Relaxed crystal structures

GaI3 (Cmcm), relaxed in r2SCAN+D4:
{"group": "Cmcm", "cell": {"a": 13.002, "b": 7.445, "c": 7.155}, "sites": [["Ga", "4c", 0, 0.324, 0.25], ["I", "4c", 0, 0.6626, 0.25], ["I", "8g", 0.1665, 0.166, 0.25]]}

GaGeI5 (P-1), relaxed in r2SCAN+D4:
{"group": "P-1", "cell": {"a": 7.566, "b": 8.144, "c": 11.243, "alpha": 108.57, "beta": 89.54, "gamma": 116.43}, "sites": [["Ga", "2i", 0.1977, 0.1104, 0.2214], ["Ge", "2i", 0.3243, 0.7627, 0.2989], ["I", "2i", 0.8373, 0.0118, 0.2376], ["I", "2i", 0.4021, 0.1915, 0.4353], ["I", "2i", 0.2369, 0.8126, 0.0674], ["I", "2i", 0.3759, 0.3979, 0.1422], ["I", "2i", 0.9674, 0.5945, 0.3438]]}

GaI3 (R-3), relaxed in r2SCAN+D4:
{"group": "R-3", "cell": {"a": 6.995, "c": 20.484}, "sites": [["Ga", "6c", 0, 0, 0.3333], ["I", "18f", 0.3166, 0.3344, 0.4121]]}

GaI3 (C2/m), relaxed in r2SCAN+D4:
{"group": "C2/m", "cell": {"a": 13.986, "b": 8.097, "c": 7.836, "beta": 126.09}, "sites": [["Ga", "4i", 0.1535, 0, 0.2343], ["I", "4g", 0, 0.242, 0], ["I", "4i", 0.1931, 0, 0.5895], ["I", "4i", 0.322, 0, 0.2076]]}

GaI2Br (P21/c), relaxed in r2SCAN+D4:
{"group": "P2_1/c", "cell": {"a": 9.443, "b": 6.022, "c": 11.474, "beta": 106.95}, "sites": [["Ga", "4e", 0.1993, 0.0018, 0.0477], ["I", "4e", -0.0006, 0.2312, 0.122], ["Br", "4e", 0.3218, 0.237, 0.9536], ["I", "4e", 0.3404, 0.7513, 0.2128]]}

GaI2Br (P21/c), relaxed in r2SCAN+D4:
{"group": "P2_1/c", "cell": {"a": 9.383, "b": 6.006, "c": 11.914, "beta": 108.26}, "sites": [["Ga", "4e", 0.1914, 0.0018, 0.0471], ["Br", "4e", -0.0007, 0.2146, 0.1054], ["I", "4e", 0.3211, 0.2553, 0.9465], ["I", "4e", 0.3236, 0.7497, 0.2117]]}
